Relaxed point defects in Hf2Ti3Si4 (P21/c)

Each is one defect in a periodic cell, named by the atoms that it adds and removes. Nearby atoms may have rearranged, and its site needn't be the most stable one. Unless it was free, the lattice is the bulk crystal's, which may come from another functional.

One interstitial He atom (HeHf4Si8Ti6), relaxed in r2SCAN with the lattice free:
19
Lattice="0.0091 6.7947 0.0214 -8.9264 0.0076 6.2535 -11.0586 0.0244 12.5468" pbc="T T T"
Hf -3.287 5.619 3.511
Si -5.268 3.603 3.958
Hf -6.685 2.101 5.762
He -6.215 3.987 6.346
Si -9.094 2.535 7.067
Si -6.326 6.559 7.164
Ti -7.782 4.601 7.897
Si -9.741 5.97 8.568
Ti -9.932 3.413 9.402
Si -10.232 0.859 10.17
Ti -12.199 2.206 10.982
Si -13.585 0.209 11.626
Si -10.819 4.274 11.702
Hf -13.179 4.584 12.99
Ti -13.26 1.232 14.035
Si -14.609 3.157 14.904
Hf -16.652 1.173 15.242
Ti -17.727 5.653 17.185
Ti -19.94 6.806 18.794

One interstitial H atom (HHf16Si32Ti24), relaxed in r2SCAN with the lattice free:
73
Lattice="-4.6219 -6.7778 -6.2412 -4.6203 6.7683 -6.2321 -0.3057 -0.0126 -18.6967" pbc="T T T"
Hf -8.416 1.141 -28.457
Si -7.512 0.209 -25.82
Ti -4.945 -0.036 -24.933
Hf -7.191 -2.245 -24.536
Si -5.173 -4.261 -24.129
Si -9.173 -0.262 -24.054
Si -5.175 2.511 -24.114
Ti -3.778 -2.219 -23.382
Ti -7.164 1.173 -23.403
Ti -3.811 4.567 -23.347
Si -5.792 -0.884 -22.637
Hf -3.807 1.152 -22.202
Ti -6.028 -3.415 -21.825
Ti -6.03 3.357 -21.818
Hf -8.26 -1.203 -21.423
Si -6.258 0.816 -21.003
Si -3.476 -3.177 -20.932
Si -3.476 3.601 -20.93
Ti -4.892 -1.236 -20.234
Ti -4.892 5.543 -20.229
Si -2.887 0.207 -19.588
Si -6.885 -2.566 -19.517
Hf -4.877 -4.581 -19.11
Hf -4.876 2.193 -19.105
Ti -7.109 -0.029 -18.706
Ti -0.33 -0.023 -18.7
Hf -2.561 -2.245 -18.297
Si -7.332 2.512 -17.893
Si -4.55 -0.262 -17.823
Ti -2.542 1.183 -17.175
Ti -5.967 -2.205 -17.119
Ti -5.969 4.571 -17.132
Si -3.964 -3.651 -16.473
Si -3.959 3.122 -16.478
Si -7.96 -0.875 -16.405
Si -1.182 -0.871 -16.4
Hf -5.954 1.132 -15.996
Hf -3.64 -1.191 -15.189
Si -8.41 0.825 -14.775
Si -1.639 0.829 -14.77
Si -5.625 3.583 -14.767
Si -5.626 -3.176 -14.707
Ti -3.63 -4.623 -14.055
Ti -7.044 -1.236 -14.007
Ti -3.633 2.163 -14.046
Si -5.04 0.21 -13.358
Si -2.265 -2.561 -13.291
Hf -7.024 2.217 -12.88
Ti -2.488 -0.022 -12.468
Hf -4.719 -2.239 -12.07
Hf -4.733 4.521 -12.054
Si -6.713 -0.251 -11.597
Si -2.709 2.514 -11.647
Ti -4.701 -5.581 -10.944
Ti -4.704 1.187 -10.942
Si -6.125 -3.639 -10.244
Si -3.339 -0.875 -10.162
Si -6.101 3.115 -10.178
Hf -1.332 1.141 -9.746
Ti -3.565 -3.406 -9.354
Ti -3.558 3.368 -9.348
Hf -5.813 -1.17 -8.971
Si -3.789 0.825 -8.532
Ti -5.788 -4.617 -7.83
Ti -5.779 2.158 -7.809
Ti -2.43 -1.256 -7.735
Si -4.474 -2.546 -7.082
Si -0.423 0.206 -7.111
Si -4.419 4.221 -7.047
Hf -2.41 2.213 -6.637
H -2.119 -2.553 -6.216
Si -2.098 -0.199 -5.327
Hf -1.18 -1.182 -2.726

One interstitial F atom (FHf16Si32Ti24), relaxed in r2SCAN with the lattice free:
73
Lattice="-4.6468 -6.8023 -6.2843 -4.6376 6.7702 -6.2561 -0.3435 -0.0391 -18.7705" pbc="T T T"
Hf -8.477 1.069 -28.63
Si -7.546 0.156 -25.963
Hf -7.236 -2.287 -24.671
Si -5.224 -4.303 -24.268
Si -9.233 -0.312 -24.199
Si -5.208 2.473 -24.233
Ti -7.228 1.155 -23.54
Ti -3.835 4.538 -23.459
Si -5.855 -0.911 -22.762
Hf -3.839 1.104 -22.321
Ti -6.085 -3.449 -21.948
Ti -6.046 3.343 -21.921
Hf -8.355 -1.192 -21.583
Si -3.507 -3.249 -21.229
Si -6.3 0.801 -21.111
Si -3.497 3.578 -21.041
Ti -4.94 -1.282 -20.338
Ti -4.919 5.517 -20.331
Si -7.056 -2.563 -19.697
Si -2.924 0.165 -19.669
Hf -4.931 -4.73 -19.313
Hf -4.912 2.208 -19.206
F -4.495 -2.707 -18.787
Ti -7.137 -0.064 -18.807
Hf -2.469 -2.254 -18.32
Si -7.372 2.496 -17.974
Si -4.616 -0.162 -17.859
Ti -2.565 1.177 -17.265
Ti -5.98 -2.247 -17.237
Ti -6.008 4.55 -17.208
Si -3.999 3.122 -16.557
Si -7.998 -0.903 -16.508
Si -1.173 -0.886 -16.467
Si -3.946 -3.7 -16.385
Hf -6.016 1.157 -16.044
Hf -3.672 -1.204 -15.283
Si -8.464 0.798 -14.865
Si -1.683 0.798 -14.876
Si -5.664 -3.196 -14.765
Si -5.673 3.604 -14.787
Ti -3.646 -4.653 -14.088
Ti -7.068 -1.242 -14.106
Ti -3.672 2.142 -14.139
Si -2.283 -2.574 -13.356
Si -5.067 0.193 -13.438
Hf -7.062 2.181 -12.966
Ti -2.513 -0.038 -12.552
Hf -4.736 -2.259 -12.139
Hf -4.772 4.535 -12.135
Si -6.724 -0.276 -11.681
Si -2.716 2.52 -11.744
Ti -4.727 -5.624 -11.017
Ti -4.71 1.175 -11.027
Si -6.139 -3.672 -10.319
Si -6.13 3.108 -10.336
Si -3.352 -0.871 -10.239
Hf -1.336 1.166 -9.826
Ti -3.589 -3.423 -9.425
Ti -3.568 3.363 -9.421
Hf -5.814 -1.205 -9.039
Si -3.813 0.834 -8.609
Ti -5.815 -4.638 -7.892
Ti -5.815 2.182 -7.868
Ti -2.445 -1.219 -7.826
Si -0.441 0.217 -7.158
Si -4.443 -2.569 -7.137
Si -4.401 4.219 -7.102
Hf -2.417 2.195 -6.687
Ti -4.66 -0.02 -6.301
Ti -4.643 6.761 -6.281
Si -2.096 -0.248 -5.397
Ti -3.515 -2.2 -4.759
Hf -1.186 -1.204 -2.746

One interstitial Cl atom (ClHf16Si32Ti24), relaxed in r2SCAN with the lattice free:
73
Lattice="-4.6857 -6.8417 -6.3325 -4.6544 6.7707 -6.2783 -0.3807 -0.0754 -18.85" pbc="T T T"
Hf -8.547 1.077 -28.725
Ti -6.249 -4.722 -26.767
Ti -6.19 2.071 -26.687
Si -7.622 0.113 -26.061
Ti -5.055 -0.112 -25.144
Hf -7.311 -2.332 -24.77
Si -5.364 -4.358 -24.334
Si -9.28 -0.347 -24.298
Si -5.267 2.44 -24.299
Ti -3.915 -2.324 -23.557
Ti -7.273 1.088 -23.618
Ti -3.891 4.508 -23.535
Si -5.909 -0.963 -22.832
Hf -3.889 1.088 -22.392
Ti -6.143 -3.493 -22.019
Ti -6.118 3.305 -22.008
Hf -8.39 -1.299 -21.615
Si -6.355 0.748 -21.197
Si -3.572 -3.241 -21.079
Si -3.56 3.559 -21.107
Ti -4.987 -1.296 -20.41
Ti -4.959 5.519 -20.397
Si -6.981 -2.635 -19.692
Si -2.974 0.154 -19.742
Hf -4.938 -4.668 -19.294
Hf -4.964 2.145 -19.286
Ti -7.178 -0.062 -18.871
Ti -0.419 -0.084 -18.845
Hf -2.631 -2.302 -18.447
Si -7.423 2.469 -18.069
Si -4.628 -0.314 -17.987
Ti -6.039 4.55 -17.358
Ti -6.024 -2.272 -17.29
Ti -2.638 1.119 -17.295
Si -4.024 3.095 -16.656
Si -4.022 -3.726 -16.631
Si -7.957 -0.894 -16.487
Si -1.216 -0.914 -16.538
Hf -6.025 1.094 -16.15
Hf -3.673 -1.272 -15.37
Si -5.753 3.585 -15.077
Si -8.594 0.747 -14.987
Si -5.696 -3.235 -14.855
Si -1.658 0.788 -14.894
Ti -3.677 -4.655 -14.208
Ti -3.659 2.136 -14.199
Ti -7.138 -1.284 -14.117
Si -5.072 0.039 -13.546
Si -2.312 -2.603 -13.436
Hf -7.412 2.022 -13.131
Ti -2.53 -0.049 -12.584
Cl -5.243 2.683 -12.622
Hf -4.774 -2.315 -12.182
Hf -4.638 4.842 -11.986
Si -6.78 -0.297 -11.702
Si -2.601 2.469 -11.676
Ti -4.776 -5.645 -11.087
Ti -4.733 1.145 -11.003
Si -6.195 -3.699 -10.35
Si -3.362 -0.921 -10.266
Si -6.174 3.161 -10.119
Hf -1.31 1.1 -9.787
Ti -3.639 -3.456 -9.464
Ti -3.564 3.364 -9.401
Hf -5.85 -1.224 -9.06
Si -3.805 0.811 -8.594
Ti -2.434 -1.245 -7.844
Si -0.436 0.263 -7.193
Si -4.474 -2.575 -7.134
Si -4.445 4.217 -7.088
Hf -2.428 2.212 -6.689
Si -2.136 -0.239 -5.408
Hf -1.185 -1.168 -2.723

One interstitial N atom (Hf16NSi32Ti24), relaxed in r2SCAN with the lattice free:
73
Lattice="-4.6581 -6.8049 -6.2964 -4.6094 6.7422 -6.264 -0.3469 -0.0454 -18.7981" pbc="T T T"
Hf -8.467 0.976 -28.693
Ti -6.284 2.241 -26.606
Si -7.538 0.156 -25.957
Ti -5 -0.061 -25.076
Hf -7.231 -2.291 -24.681
Si -5.24 -4.31 -24.299
Si -9.209 -0.307 -24.184
Si -5.194 2.461 -24.23
Ti -7.187 1.104 -23.491
Ti -3.826 4.524 -23.464
Si -5.824 -0.938 -22.754
Hf -3.808 1.085 -22.332
Ti -6.16 -3.482 -22.008
Ti -6.027 3.292 -21.906
Hf -8.296 -1.251 -21.552
Si -3.708 -3.367 -21.504
Si -6.243 0.74 -21.1
Si -3.487 3.56 -21.045
Ti -4.791 -1.407 -20.325
Ti -4.883 5.509 -20.305
N -3.334 -3.094 -19.853
Si -2.888 0.204 -19.683
Si -6.896 -2.604 -19.65
Hf -4.865 -4.572 -19.264
Hf -4.878 2.16 -19.203
Ti -7.118 -0.08 -18.81
Ti -0.347 -0.046 -18.791
Hf -2.529 -2.205 -18.233
Si -7.34 2.469 -17.983
Si -4.573 -0.295 -17.912
Ti -5.999 -2.249 -17.208
Ti -2.566 1.156 -17.246
Ti -5.983 4.543 -17.212
Si -4.002 3.098 -16.565
Si -3.991 -3.687 -16.506
Si -7.98 -0.911 -16.515
Si -1.165 -0.869 -16.416
Hf -5.964 1.107 -16.078
Hf -3.664 -1.218 -15.245
Si -8.42 0.783 -14.87
Si -5.651 -3.211 -14.787
Si -1.66 0.812 -14.83
Si -5.647 3.581 -14.789
Ti -3.634 -4.654 -14.12
Ti -7.049 -1.263 -14.108
Ti -3.639 2.15 -14.121
Si -5.049 0.191 -13.439
Si -2.27 -2.581 -13.349
Hf -7.039 2.169 -12.963
Ti -2.496 -0.035 -12.529
Hf -4.732 -2.276 -12.151
Hf -4.691 4.526 -12.15
Si -6.693 -0.31 -11.694
Si -2.707 2.509 -11.713
Ti -4.731 -5.609 -11.02
Ti -4.705 1.164 -11.031
Si -6.093 3.114 -10.363
Si -6.142 -3.668 -10.319
Si -3.364 -0.872 -10.223
Hf -1.359 1.142 -9.783
Ti -3.588 -3.413 -9.426
Ti -3.582 3.368 -9.4
Hf -5.824 -1.202 -9.031
Si -3.862 0.857 -8.59
Ti -5.795 -4.626 -7.904
Ti -2.452 -1.201 -7.82
Si -0.424 0.226 -7.162
Si -4.446 -2.565 -7.143
Si -4.375 4.232 -7.072
Hf -2.413 2.202 -6.683
Si -2.069 -0.225 -5.406
Ti -3.492 -2.158 -4.814
Hf -1.155 -1.156 -2.763
